Relaxed structures from a DFT study of interstitial Cu at the inversion domain boundary of the type IDB* on (10-10) in InN (P63mc)

They can include metastable forms and reference structures, such as a clean host or a free molecule. Learned potentials proposed many of the starting structures, and made any amorphous part.

A guest at one site (CuIn144N144, charge +1), relaxed in r2SCAN:
289
Lattice="10.6427 0 0 0 11.4441 0 0 0 36.9844" pbc="T T T"
N 3.587 3.555 0.919
N 7.064 3.555 0.919
In 3.553 5.728 0.946
In 7.098 5.728 0.946
In 0.004 5.784 0.919
N 3.562 9.246 0.948
N 7.089 9.246 0.948
N 0.004 9.251 0.95
In 0.004 11.414 0.941
In 3.578 11.401 0.933
In 7.073 11.401 0.933
N 0.004 3.545 0.992
In 1.902 2.742 1.901
In 8.749 2.742 1.901
N 1.793 0.617 1.976
N 8.858 0.617 1.976
N 5.325 0.683 1.981
In 5.325 2.85 1.975
N 1.787 6.42 1.98
N 5.325 6.396 1.985
N 8.864 6.42 1.98
In 1.784 8.592 1.978
In 5.325 8.564 1.986
In 8.867 8.592 1.978
Cu 0.004 4.034 3.011
In 5.325 0.006 4.036
N 1.747 3.545 4.015
N 5.325 3.548 4.023
N 8.904 3.545 4.015
In 5.325 5.721 4.034
N 1.782 9.257 4.036
N 5.325 9.28 4.029
N 8.868 9.257 4.036
In 1.787 11.421 4.045
In 8.863 11.421 4.045
In 1.806 5.787 4.056
In 8.845 5.787 4.057
N 0.004 0.621 5.083
N 3.548 0.7 5.056
N 7.103 0.7 5.056
In 3.554 2.863 5.058
In 7.097 2.863 5.058
N 0.004 6.426 5.074
N 3.57 6.419 5.073
N 7.081 6.419 5.073
In 0.004 8.595 5.069
In 3.562 8.59 5.065
In 7.089 8.59 5.065
In 0.004 2.744 5.215
In 3.55 0.013 7.127
In 7.101 0.013 7.127
N 3.547 3.566 7.096
N 7.103 3.566 7.096
In 0.004 5.741 7.135
In 3.555 5.732 7.137
In 7.095 5.732 7.137
N 0.004 9.266 7.12
N 3.552 9.292 7.106
N 7.099 9.292 7.106
N 0.004 3.574 7.163
In 0.004 11.418 7.17
N 1.78 0.69 8.117
N 5.325 0.689 8.106
N 8.871 0.69 8.117
In 1.795 2.897 8.145
In 5.325 2.893 8.11
In 8.856 2.897 8.145
N 1.781 6.4 8.118
N 5.325 6.41 8.117
N 8.87 6.4 8.118
In 1.786 8.606 8.121
In 5.325 8.619 8.118
In 8.865 8.606 8.121
In 1.78 0.663 10.29
In 5.325 0.667 10.278
In 8.871 0.663 10.29
N 1.782 2.869 10.287
N 5.325 2.875 10.262
N 8.869 2.869 10.287
In 1.779 6.387 10.289
In 5.325 6.392 10.286
In 8.872 6.387 10.289
N 1.78 8.593 10.272
N 5.325 8.597 10.269
N 8.871 8.593 10.272
In 0.004 3.547 11.276
In 3.558 3.548 11.276
In 7.093 3.548 11.276
N 0.004 5.71 11.276
N 3.554 5.711 11.277
N 7.097 5.711 11.277
In 0.004 9.266 11.268
In 3.553 9.269 11.27
In 7.098 9.269 11.27
N 0.004 11.43 11.274
N 3.556 11.433 11.275
N 7.095 11.433 11.275
In 0.004 0.689 13.332
In 3.553 0.69 13.332
In 7.098 0.69 13.332
N 0.004 2.855 13.321
N 3.554 2.856 13.32
N 7.097 2.856 13.32
In 0.004 6.412 13.333
In 3.552 6.413 13.334
In 7.099 6.413 13.334
N 0.004 8.579 13.316
N 3.552 8.579 13.317
N 7.099 8.579 13.317
In 1.779 3.544 14.345
In 5.325 3.545 14.349
In 8.872 3.544 14.345
N 1.778 5.715 14.339
N 5.325 5.715 14.341
N 8.873 5.715 14.339
In 1.778 9.267 14.343
In 5.325 9.267 14.345
In 8.873 9.267 14.343
N 1.779 11.437 14.338
N 5.325 11.437 14.341
N 8.872 11.437 14.338
In 1.778 0.684 16.392
In 5.325 0.684 16.394
In 8.873 0.684 16.392
N 1.778 2.853 16.388
N 5.325 2.853 16.39
N 8.873 2.853 16.388
In 1.778 6.406 16.393
In 5.325 6.406 16.394
In 8.873 6.406 16.393
N 1.778 8.575 16.386
N 5.325 8.576 16.388
N 8.873 8.575 16.386
In 0.004 3.544 17.412
In 3.551 3.544 17.414
In 7.1 3.544 17.414
N 0.004 5.714 17.409
N 3.551 5.714 17.409
N 7.1 5.714 17.409
In 0.004 9.266 17.412
In 3.551 9.266 17.412
In 7.1 9.266 17.412
N 0.004 11.436 17.408
N 3.551 11.436 17.409
N 7.1 11.436 17.409
In 0.004 0.683 19.458
In 3.552 0.683 19.459
In 7.099 0.683 19.459
N 0.004 2.853 19.457
N 3.552 2.853 19.458
N 7.099 2.853 19.458
In 0.004 6.405 19.458
In 3.552 6.405 19.459
In 7.099 6.405 19.459
N 0.004 8.575 19.456
N 3.552 8.575 19.457
N 7.099 8.575 19.457
In 1.778 3.545 20.478
In 5.325 3.545 20.479
In 8.873 3.545 20.478
N 1.778 5.714 20.478
N 5.325 5.714 20.478
N 8.873 5.714 20.478
In 1.778 9.267 20.478
In 5.325 9.267 20.478
In 8.873 9.267 20.478
N 1.778 11.436 20.478
N 5.325 11.437 20.478
N 8.873 11.436 20.478
In 1.778 0.684 22.527
In 5.325 0.684 22.527
In 8.873 0.684 22.527
N 1.778 2.854 22.526
N 5.325 2.854 22.527
N 8.873 2.854 22.526
In 1.778 6.406 22.526
In 5.325 6.406 22.527
In 8.873 6.406 22.526
N 1.778 8.576 22.526
N 5.325 8.576 22.526
N 8.873 8.576 22.526
In 0.004 3.552 23.538
In 3.552 3.551 23.538
In 7.099 3.551 23.538
N 0.004 5.718 23.547
N 3.552 5.718 23.547
N 7.099 5.718 23.547
In 0.004 9.274 23.538
In 3.552 9.274 23.538
In 7.099 9.274 23.538
N 0.004 11.44 23.547
N 3.552 11.44 23.548
N 7.099 11.44 23.548
In 0.004 0.686 25.599
In 3.552 0.686 25.6
In 7.099 0.686 25.6
N 0.004 2.85 25.589
N 3.552 2.85 25.59
N 7.099 2.85 25.59
In 0.004 6.409 25.598
In 3.552 6.408 25.599
In 7.099 6.408 25.599
N 0.004 8.572 25.59
N 3.552 8.572 25.59
N 7.099 8.572 25.59
N 1.778 0.012 26.592
N 5.325 0.012 26.593
N 8.873 0.012 26.592
In 1.777 3.528 26.582
In 5.325 3.527 26.583
In 8.874 3.528 26.582
N 1.778 5.734 26.591
N 5.325 5.733 26.591
N 8.873 5.734 26.591
In 1.778 9.25 26.583
In 8.873 9.25 26.583
In 5.325 9.25 26.583
In 1.777 0.033 28.747
In 5.325 0.033 28.747
In 8.874 0.033 28.747
N 1.776 3.549 28.747
N 5.325 3.549 28.749
N 8.875 3.549 28.747
In 1.777 5.756 28.745
In 5.325 5.755 28.745
In 8.874 5.756 28.745
N 1.777 9.271 28.748
N 5.325 9.271 28.749
N 8.874 9.271 28.748
In 0.004 2.872 29.73
In 3.55 2.872 29.727
In 7.101 2.872 29.727
N 3.551 6.43 29.75
N 7.099 6.43 29.75
In 0.004 8.594 29.731
In 3.551 8.594 29.729
In 7.1 8.594 29.729
N 0.004 0.708 29.754
N 3.551 0.708 29.752
N 7.1 0.708 29.752
N 0.004 6.43 29.752
In 0.004 0 31.794
In 3.549 0 31.791
In 7.101 0 31.791
N 0.004 3.558 31.795
N 3.547 3.557 31.792
N 7.104 3.557 31.792
In 0.004 5.724 31.791
In 3.551 5.724 31.789
In 7.099 5.724 31.789
N 0.004 9.278 31.796
N 3.551 9.278 31.793
N 7.1 9.278 31.793
N 1.777 0.695 32.821
N 5.325 0.694 32.812
N 8.874 0.695 32.821
In 1.775 2.865 32.804
In 5.325 2.863 32.787
In 8.875 2.865 32.804
N 1.779 6.417 32.815
N 5.325 6.417 32.812
N 8.872 6.417 32.815
In 1.778 8.588 32.805
In 5.325 8.587 32.8
In 8.873 8.588 32.805
N 5.325 3.554 34.841
In 1.784 5.72 34.85
In 5.325 5.723 34.85
In 8.867 5.72 34.85
In 5.325 11.436 34.847
In 1.778 0 34.859
In 8.873 0 34.859
N 1.775 3.55 34.871
N 8.876 3.55 34.871
N 1.78 9.276 34.865
N 5.325 9.268 34.861
N 8.871 9.276 34.865
In 3.565 2.853 35.85
In 7.086 2.853 35.85
N 0.004 0.697 35.9
N 3.555 0.684 35.889
N 7.096 0.685 35.889
In 0.004 2.864 35.879
N 0.004 6.415 35.868
N 3.553 6.404 35.886
N 7.098 6.404 35.886
In 0.004 8.588 35.869
In 3.553 8.573 35.873
In 7.097 8.573 35.873

A guest at one site (CuIn144N144, charge +1), relaxed in r2SCAN:
289
Lattice="10.6427 0 0 0 11.4441 0 0 0 36.9844" pbc="T T T"
In 0.287 6.675 0.793
In 3.577 0.039 0.942
In 7.099 5.686 0.944
N 0.064 9.088 0.928
N 7.096 9.215 0.941
N 3.637 9.321 0.929
In 0.016 11.4 0.949
In 7.037 11.375 0.931
N 10.53 3.199 1.024
N 3.499 3.542 0.978
N 7.065 3.495 0.991
In 3.592 5.71 0.958
Cu 9.737 4.769 1.518
N 8.839 0.428 2.017
N 1.779 0.605 2.004
N 5.33 0.684 2.009
In 1.74 2.808 2.007
In 5.274 2.853 2.009
N 5.363 6.376 1.998
N 8.913 6.411 1.985
In 5.343 8.541 1.998
In 8.841 8.649 2.022
In 8.699 2.546 2.083
N 1.959 6.582 2.055
In 1.95 8.775 2.092
N 1.755 3.536 4.038
N 8.82 3.486 4.048
In 1.772 5.71 4.032
N 5.321 9.245 4.04
In 1.771 0.025 4.1
N 5.302 3.531 4.055
In 5.316 5.696 4.058
In 8.864 5.682 4.086
N 8.869 9.204 4.078
N 1.784 9.305 4.13
In 5.31 11.421 4.056
In 8.857 11.366 4.127
N 3.555 0.691 5.086
N 7.079 0.657 5.084
N 10.623 0.681 5.086
In 7.055 2.826 5.106
In 10.618 2.848 5.072
In 3.53 2.857 5.082
N 0.004 6.372 5.069
N 3.542 6.39 5.073
N 7.092 6.375 5.075
In 0.01 8.536 5.093
In 7.077 8.539 5.092
In 3.565 8.554 5.106
N 7.08 3.546 7.133
N 10.631 3.547 7.113
N 3.536 3.552 7.123
In 0.002 5.709 7.148
In 3.542 5.715 7.143
N 3.552 9.276 7.132
N 7.09 9.266 7.119
N 10.639 9.269 7.119
In 3.546 11.441 7.148
In 7.088 5.708 7.152
In 7.082 11.431 7.156
In 10.637 11.435 7.153
N 1.769 0.67 8.125
N 5.314 0.672 8.133
N 8.86 0.666 8.126
In 1.762 2.876 8.126
In 5.305 2.878 8.138
In 8.86 2.873 8.128
N 1.771 6.397 8.122
N 5.316 6.393 8.124
N 8.867 6.39 8.119
In 1.772 8.604 8.131
In 5.32 8.599 8.14
In 8.866 8.597 8.128
In 1.77 0.655 10.294
In 5.317 0.655 10.3
In 8.864 0.654 10.295
N 1.768 2.861 10.278
N 5.314 2.86 10.287
N 8.864 2.86 10.279
In 1.77 6.378 10.291
In 5.317 6.373 10.294
In 8.866 6.375 10.29
N 1.771 8.584 10.281
N 5.319 8.58 10.287
N 8.866 8.581 10.278
In 3.539 3.537 11.277
In 7.091 3.536 11.275
In 10.638 3.536 11.274
N 3.542 5.7 11.282
N 7.093 5.699 11.281
N 10.639 5.7 11.28
In 3.544 9.259 11.277
In 7.094 9.258 11.277
In 10.639 9.259 11.274
N 3.542 11.422 11.285
N 7.092 11.421 11.285
N 10.639 11.422 11.282
In 3.544 0.684 13.338
In 7.093 0.683 13.338
In 10.64 0.683 13.336
N 3.543 2.849 13.325
N 7.093 2.849 13.324
N 10.64 2.85 13.323
In 3.545 6.405 13.336
In 7.093 6.405 13.335
In 10.64 6.405 13.335
N 3.545 8.571 13.325
N 7.094 8.571 13.325
N 10.64 8.571 13.323
In 1.77 3.54 14.347
In 5.318 3.54 14.346
In 8.866 3.54 14.347
N 1.771 5.71 14.344
N 5.319 5.709 14.343
N 8.867 5.709 14.343
In 1.771 9.262 14.346
In 5.319 9.261 14.347
In 8.867 9.262 14.347
N 1.77 11.431 14.345
N 5.319 11.431 14.344
N 8.867 11.431 14.345
In 1.772 0.682 16.395
In 5.32 0.682 16.395
In 8.868 0.682 16.395
N 1.772 2.851 16.392
N 5.32 2.852 16.391
N 8.868 2.852 16.391
In 1.772 6.404 16.394
In 5.32 6.404 16.394
In 8.868 6.404 16.394
N 1.773 8.573 16.391
N 5.32 8.573 16.391
N 8.868 8.573 16.391
In 3.546 3.544 17.413
In 7.094 3.544 17.413
In 10.641 3.544 17.413
N 3.546 5.714 17.411
N 7.094 5.714 17.411
N 10.641 5.714 17.411
In -0.001 9.266 17.412
In 3.547 9.266 17.412
In 7.094 9.266 17.412
N 3.546 11.436 17.411
N 7.094 11.436 17.411
N 10.641 11.435 17.411
In 0 0.687 19.458
In 3.548 0.687 19.458
In 7.095 0.687 19.458
N 0 2.856 19.459
N 3.548 2.856 19.459
N 7.095 2.856 19.459
In 0 6.409 19.457
In 3.548 6.409 19.458
In 7.095 6.409 19.458
N 0.001 8.578 19.458
N 3.548 8.578 19.458
N 7.096 8.578 19.458
In 1.774 3.551 20.477
In 5.322 3.551 20.477
In 8.869 3.551 20.477
N 1.774 5.72 20.478
N 5.322 5.72 20.478
N 8.869 5.72 20.478
In 1.774 9.273 20.475
In 5.322 9.273 20.475
In 8.87 9.273 20.475
N 1.774 11.442 20.478
N 5.322 11.442 20.478
N 8.869 11.442 20.478
In 1.775 0.694 22.523
In 5.323 0.693 22.523
In 8.871 0.694 22.523
N 1.775 2.863 22.527
N 5.323 2.863 22.527
N 8.871 2.863 22.527
In 1.775 6.415 22.523
In 5.323 6.415 22.523
In 8.871 6.415 22.523
N 1.775 8.585 22.525
N 5.323 8.585 22.525
N 8.872 8.585 22.524
N 0.002 0.007 23.545
N 3.549 0.006 23.544
N 7.097 0.007 23.543
In 0.002 3.563 23.536
In 3.549 3.563 23.535
In 7.097 3.563 23.535
N 0.002 5.729 23.546
N 3.549 5.729 23.545
N 7.098 5.729 23.544
In 0.002 9.285 23.534
In 3.549 9.284 23.533
In 7.098 9.285 23.532
In 0.003 0.702 25.593
In 3.549 0.702 25.592
In 7.1 0.702 25.591
N 0.003 2.865 25.591
N 3.549 2.865 25.589
N 7.099 2.865 25.589
In 0.003 6.423 25.595
In 3.551 6.422 25.594
In 7.1 6.422 25.592
N 0.004 8.586 25.587
N 3.55 8.586 25.586
N 7.101 8.586 25.585
N 1.776 0.029 26.587
N 5.324 0.03 26.581
N 8.872 0.029 26.587
In 1.776 3.543 26.582
In 5.324 3.541 26.579
In 8.872 3.543 26.582
N 1.777 5.749 26.588
N 5.326 5.747 26.583
N 8.872 5.749 26.589
In 1.777 9.268 26.576
In 5.326 9.268 26.568
In 8.873 9.267 26.577
In 1.778 0.055 28.74
In 5.327 0.054 28.733
In 8.873 0.054 28.739
N 1.777 3.569 28.75
N 5.325 3.568 28.746
N 8.873 3.569 28.749
In 1.779 5.775 28.741
In 5.331 5.773 28.734
In 8.875 5.774 28.741
N 1.779 9.292 28.743
N 5.329 9.293 28.731
N 8.875 9.292 28.743
N 0.004 0.728 29.748
N 3.554 0.73 29.74
N 7.098 0.729 29.742
In 0.003 2.892 29.73
In 3.552 2.893 29.728
In 7.098 2.893 29.729
N 7.101 6.449 29.747
N 0.005 6.454 29.745
N 3.559 6.451 29.735
In 0.006 8.617 29.721
In 3.559 8.614 29.709
In 7.097 8.613 29.712
In 0.003 0.024 31.788
In 3.556 0.027 31.777
In 7.098 0.024 31.779
N 0.001 3.586 31.793
N 3.554 3.575 31.797
N 7.093 3.576 31.796
In 3.57 5.74 31.769
In 7.101 5.741 31.786
In 0.006 5.75 31.784
N 0.007 9.299 31.793
N 3.569 9.306 31.768
N 7.093 9.302 31.772
N 1.781 0.733 32.795
N 5.327 0.712 32.815
N 8.87 0.732 32.801
In 1.772 2.899 32.803
In 5.324 2.883 32.812
In 8.871 2.901 32.805
N 1.799 6.437 32.784
N 5.33 6.439 32.815
N 8.872 6.429 32.818
In 1.803 8.606 32.764
In 5.329 8.61 32.794
In 8.86 8.598 32.767
In 5.322 0.01 34.849
In 1.813 0.061 34.831
In 8.836 0.051 34.834
In 1.808 5.732 34.813
In 5.332 5.736 34.849
N 1.854 9.344 34.806
N 8.81 9.332 34.811
N 1.748 3.562 34.882
N 5.319 3.57 34.874
N 8.869 3.558 34.88
In 8.891 5.73 34.863
N 5.334 9.282 34.859
N 0.044 6.595 35.703
In 0.011 8.786 35.683
N 0.003 0.626 35.885
N 3.565 0.729 35.89
N 7.083 0.699 35.905
In 10.624 2.831 35.903
In 3.542 2.894 35.892
In 7.085 2.87 35.901
N 3.554 6.418 35.899
N 7.112 6.396 35.895
In 3.566 8.592 35.878
In 7.097 8.563 35.866

A guest at one site (CuIn144N144, charge +1), relaxed in r2SCAN:
289
Lattice="10.6427 0 0 0 11.4441 0 0 0 36.9844" pbc="T T T"
N 0.002 3.529 0.946
N 3.555 3.529 0.946
N 7.1 3.534 0.932
In 7.1 5.703 0.948
In 0.004 11.418 0.947
In 3.553 11.418 0.947
In 7.1 11.419 0.944
In 0.003 5.698 0.95
In 3.553 5.698 0.95
N 0.004 9.249 0.959
N 3.552 9.249 0.959
N 7.1 9.25 0.958
In 1.778 2.828 1.944
In 5.335 2.832 1.942
In 8.865 2.832 1.942
N 1.778 0.659 1.98
N 5.327 0.662 1.98
N 8.873 0.662 1.98
N 1.778 6.381 1.986
N 5.326 6.387 1.985
N 8.873 6.387 1.985
In 1.778 8.551 1.966
In 5.326 8.556 1.969
In 8.873 8.556 1.969
N 1.779 3.503 4.004
N 5.348 3.525 3.992
N 8.852 3.525 3.992
In 1.779 5.673 4.021
In 5.334 5.694 4.024
In 8.867 5.694 4.024
N 1.779 9.232 4.027
N 5.326 9.236 4.032
N 8.874 9.236 4.032
In 1.779 11.4 4.017
In 5.333 11.406 4.017
In 8.867 11.406 4.017
In 3.581 2.807 4.96
In 7.1 2.824 5.028
In 10.619 2.807 4.96
In 0.007 8.531 5.027
In 3.55 8.531 5.027
In 7.1 8.546 5.042
N 0.004 0.637 5.056
N 3.553 0.637 5.056
N 7.1 0.656 5.059
N 0.01 6.365 5.061
N 3.548 6.365 5.062
N 7.1 6.379 5.072
N 3.573 3.505 7.011
N 10.628 3.505 7.011
N 7.1 3.534 7.081
In 3.577 5.687 7.103
In 7.1 5.699 7.128
In 10.623 5.687 7.103
N 0.015 9.196 7.099
N 3.543 9.196 7.099
N 7.1 9.261 7.094
In 3.593 11.357 7.092
In 7.1 11.429 7.116
In 10.607 11.357 7.092
In 1.779 2.623 7.777
N 1.779 0.528 8.095
N 5.321 0.657 8.114
N 8.879 0.657 8.114
In 5.323 2.867 8.073
In 8.878 2.867 8.073
N 5.325 6.37 8.135
N 8.876 6.37 8.135
In 1.779 8.569 8.127
In 5.337 8.578 8.099
In 8.864 8.579 8.099
N 1.779 6.296 8.225
Cu 1.778 4.644 9.187
N 1.779 2.991 10.15
In 1.779 0.719 10.247
N 5.325 2.917 10.24
N 8.876 2.917 10.24
In 5.337 0.709 10.276
In 8.864 0.709 10.276
In 5.323 6.42 10.301
In 8.878 6.42 10.301
N 5.321 8.63 10.261
N 8.879 8.63 10.26
N 1.779 8.759 10.279
In 1.779 6.664 10.597
In 7.1 3.589 11.246
N 7.1 0.026 11.28
N 0.015 0.091 11.275
N 3.543 0.091 11.275
In 3.577 3.6 11.271
In 10.623 3.6 11.271
N 7.1 5.753 11.293
In 7.1 9.302 11.258
In 3.593 9.374 11.282
In 10.607 9.374 11.282
N 3.573 5.782 11.363
N 10.628 5.782 11.363
In 7.1 0.742 13.333
In 0.007 0.756 13.347
In 3.55 0.756 13.347
N 0.01 2.922 13.313
N 3.548 2.922 13.313
N 7.1 2.909 13.302
In 7.1 6.463 13.346
N 7.1 8.631 13.316
N 0.004 8.65 13.319
N 3.553 8.65 13.319
In 3.581 6.48 13.414
In 10.619 6.48 13.414
N 1.779 0.056 14.348
N 5.326 0.051 14.343
N 8.874 0.051 14.343
In 1.779 3.614 14.354
In 5.334 3.594 14.35
In 8.867 3.594 14.35
N 1.779 5.784 14.371
N 5.348 5.762 14.383
N 8.852 5.762 14.383
In 1.779 9.331 14.357
In 5.333 9.325 14.357
In 8.867 9.325 14.357
In 1.778 0.736 16.408
In 5.326 0.731 16.405
In 8.873 0.731 16.405
N 1.778 2.906 16.389
N 5.326 2.9 16.389
N 8.873 2.9 16.389
In 1.778 6.459 16.431
In 5.335 6.455 16.433
In 8.865 6.455 16.433
N 1.778 8.628 16.394
N 5.327 8.625 16.395
N 8.873 8.625 16.395
N 0.004 0.038 17.416
N 3.552 0.038 17.416
N 7.1 0.037 17.416
In 0.003 3.589 17.424
In 3.553 3.589 17.424
In 7.1 3.585 17.427
N 0.002 5.759 17.429
N 3.555 5.759 17.429
N 7.1 5.753 17.442
In 0.004 9.313 17.427
In 3.553 9.313 17.427
In 7.1 9.312 17.43
In 0.004 0.72 19.474
In 3.552 0.72 19.474
In 7.099 0.718 19.474
N 0.004 2.889 19.462
N 3.552 2.889 19.462
N 7.099 2.887 19.465
In 0.004 6.442 19.484
In 3.553 6.442 19.484
In 7.099 6.442 19.492
N 0.004 8.612 19.465
N 3.552 8.612 19.465
N 7.099 8.612 19.468
N 1.778 0.025 20.486
N 5.325 0.025 20.487
N 8.874 0.025 20.487
In 1.778 3.577 20.492
In 5.325 3.576 20.493
In 8.873 3.576 20.493
N 1.778 5.746 20.492
N 5.324 5.745 20.496
N 8.875 5.745 20.496
In 1.778 9.3 20.494
In 5.325 9.3 20.495
In 8.874 9.3 20.495
In 1.778 0.707 22.542
In 5.325 0.707 22.543
In 8.873 0.707 22.543
N 1.778 2.877 22.533
N 5.325 2.877 22.534
N 8.873 2.877 22.534
In 1.778 6.429 22.547
In 5.325 6.429 22.55
In 8.874 6.429 22.55
N 1.778 8.6 22.534
N 5.325 8.6 22.536
N 8.873 8.6 22.536
N 0.004 0.015 23.556
N 3.551 0.015 23.556
N 7.099 0.015 23.556
In 0.004 3.57 23.553
In 3.551 3.57 23.553
In 7.099 3.57 23.553
N 0.005 5.736 23.56
N 3.551 5.736 23.56
N 7.099 5.736 23.56
In 0.005 9.293 23.554
In 3.551 9.293 23.554
In 7.099 9.293 23.554
In 0.004 0.696 25.616
In 3.552 0.696 25.616
In 7.099 0.696 25.616
N 0.004 2.86 25.596
N 3.552 2.86 25.596
N 7.099 2.86 25.597
In 0.004 6.418 25.619
In 3.551 6.418 25.619
In 7.099 6.418 25.619
N 0.004 8.582 25.597
N 3.552 8.582 25.597
N 7.099 8.582 25.598
N 1.778 0.018 26.602
N 5.325 0.018 26.602
N 8.873 0.018 26.602
In 1.778 3.534 26.596
In 5.325 3.534 26.596
In 8.873 3.534 26.596
N 1.778 5.74 26.604
N 5.325 5.74 26.604
N 8.873 5.74 26.604
In 1.778 9.256 26.597
In 5.325 9.256 26.597
In 8.873 9.255 26.597
In 1.778 0.032 28.762
In 5.325 0.032 28.762
In 8.873 0.032 28.762
N 1.778 3.547 28.755
N 5.325 3.547 28.755
N 8.873 3.547 28.755
In 1.778 5.753 28.763
In 5.325 5.753 28.763
In 8.873 5.753 28.763
N 1.778 9.269 28.757
N 5.325 9.269 28.757
N 8.873 9.269 28.757
In 0.004 2.869 29.74
In 3.551 2.869 29.74
In 7.099 2.869 29.74
In 0.004 8.591 29.743
In 3.552 8.591 29.743
In 7.099 8.591 29.743
N 0.004 0.705 29.761
N 3.552 0.705 29.761
N 7.099 0.705 29.761
N 0.004 6.427 29.763
N 3.552 6.427 29.763
N 7.099 6.427 29.762
N 0.005 3.551 31.799
N 3.551 3.551 31.799
N 7.099 3.551 31.799
In 0.004 5.717 31.806
In 3.551 5.717 31.806
In 7.099 5.717 31.806
N 0.004 9.272 31.803
N 3.551 9.272 31.803
N 7.099 9.272 31.803
In 0.005 11.438 31.805
In 3.551 11.438 31.805
In 7.099 11.439 31.805
N 1.778 0.688 32.825
N 5.325 0.688 32.823
N 8.873 0.688 32.823
In 1.778 2.858 32.812
In 5.325 2.858 32.809
In 8.874 2.858 32.809
N 1.778 6.41 32.826
N 5.325 6.41 32.825
N 8.873 6.41 32.825
In 1.778 8.58 32.817
In 5.325 8.58 32.816
In 8.873 8.58 32.816
N 1.778 3.541 34.866
N 5.324 3.542 34.863
N 8.875 3.542 34.863
In 1.778 5.71 34.867
In 5.325 5.711 34.866
In 8.874 5.711 34.866
N 1.778 9.262 34.873
N 5.325 9.262 34.872
N 8.874 9.262 34.872
In 1.778 11.431 34.865
In 5.325 11.431 34.864
In 8.874 11.431 34.864
N 0.004 0.675 35.894
N 3.552 0.675 35.894
N 7.099 0.676 35.891
In 0.004 2.846 35.875
In 3.553 2.846 35.875
In 7.099 2.846 35.867
N 0.004 6.398 35.897
N 3.552 6.398 35.897
N 7.099 6.4 35.894
In 0.004 8.568 35.885
In 3.552 8.568 35.885
In 7.099 8.569 35.884
